Relaxed crystal structures

Sr3MgV2O9 (P-3m1), relaxed in r2SCAN:
{"group": "P-3m1", "cell": {"a": 5.466, "c": 6.716}, "sites": [["Sr", "1a", 0, 0, 0], ["Sr", "2d", "1/3", "2/3", 0.6814], ["Mg", "1b", 0, 0, 0.5], ["V", "2d", "1/3", "2/3", 0.182], ["O", "3e", 0.5, 0, 0], ["O", "6i", 0.1737, 0.3474, 0.3225]]}

Ac3Mg2NbO9 (P-3c1), relaxed in r2SCAN:
{"group": "P-3c1", "cell": {"a": 5.729, "c": 13.933}, "sites": [["Ac", "2a", 0, 0, 0.25], ["Ac", "4d", "1/3", "2/3", 0.8985], ["Nb", "2b", 0, 0, 0], ["Mg", "4d", "1/3", "2/3", 0.1663], ["O", "6f", 0.5592, 0, 0.25], ["O", "12g", 0.1079, 0.322, 0.0818]]}

Ac2MgThO6 (P4/mmm), relaxed in r2SCAN:
{"group": "P4/mmm", "cell": {"a": 4.099, "c": 9.295}, "sites": [["Mg", "1a", 0, 0, 0], ["Th", "1b", 0, 0, 0.5], ["Ac", "2h", 0.5, 0.5, 0.2061], ["O", "2f", 0, 0.5, 0], ["O", "4i", 0, 0.5, 0.352]]}

Ca3MgV2O9 (P-3c1), relaxed in r2SCAN:
{"group": "P-3c1", "cell": {"a": 5.376, "c": 13.143}, "sites": [["Ca", "2a", 0, 0, 0.25], ["Ca", "4d", "1/3", "2/3", 0.8957], ["Mg", "2b", 0, 0, 0], ["V", "4d", "1/3", "2/3", 0.1551], ["O", "6f", 0.5643, 0, 0.25], ["O", "12g", 0.1068, 0.3471, 0.0886]]}

Sr3MgTa2O9 (P-3c1), relaxed in r2SCAN:
{"group": "P-3c1", "cell": {"a": 5.661, "c": 13.831}, "sites": [["Sr", "2a", 0, 0, 0.25], ["Sr", "4d", "1/3", "2/3", 0.9182], ["Mg", "2b", 0, 0, 0], ["Ta", "4d", "1/3", "2/3", 0.1605], ["O", "6f", 0.5436, 0, 0.25], ["O", "12g", 0.1233, 0.3409, 0.0862]]}

Ca3MgV2O9 (C2/c), relaxed in r2SCAN:
{"group": "C2/c", "cell": {"a": 9.227, "b": 5.437, "c": 13.261, "beta": 90.36}, "sites": [["Ca", "4e", 0, 0.0111, 0.25], ["Ca", "8f", 0.1647, 0.4791, 0.6076], ["Mg", "4a", 0, 0, 0], ["V", "8f", 0.1685, 0.4921, 0.8496], ["O", "4e", 0, 0.4479, 0.25], ["O", "8f", 0.0549, 0.2416, 0.8916], ["O", "8f", 0.1176, 0.2781, 0.4324], ["O", "8f", 0.1728, 0.1014, 0.0874], ["O", "8f", 0.2324, 0.1851, 0.7388]]}
